Relaxed crystal structures

BaCuSiTe3 (Pc), relaxed in r2SCAN+rVV10:
{"group": "Pc", "cell": {"a": 7.531, "b": 8.872, "c": 13.092, "beta": 121.74}, "sites": [["Ba", "2a", 0, 0.1275, 0], ["Ba", "2a", 0.3449, 0.3543, 0.4886], ["Cu", "2a", 0.6324, 0.4996, 0.8875], ["Cu", "2a", 0.8081, 0.1687, 0.6939], ["Si", "2a", 0.0887, 0.3537, 0.6963], ["Si", "2a", 0.341, 0.1674, 0.8032], ["Te", "2a", 0.1006, 0.0373, 0.2947], ["Te", "2a", 0.2947, 0.4246, 0.1929], ["Te", "2a", 0.4977, 0.0433, 0.6936], ["Te", "2a", 0.5876, 0.2866, 0.0041], ["Te", "2a", 0.819, 0.2508, 0.4914], ["Te", "2a", 0.8883, 0.4361, 0.7949]]}

Cu2InTe3 (Cc), relaxed in r2SCAN+rVV10:
{"group": "Cc", "cell": {"a": 7.455, "b": 12.856, "c": 7.387, "beta": 109.31}, "sites": [["Cu", "4a", 0, 0.0818, 0], ["Cu", "4a", 0.01, 0.2466, 0.5007], ["In", "4a", 0.0138, 0.41, 0.014], ["Te", "4a", 0.3637, 0.0957, 0.1101], ["Te", "4a", 0.3695, 0.2663, 0.6372], ["Te", "4a", 0.4096, 0.4168, 0.1373]]}
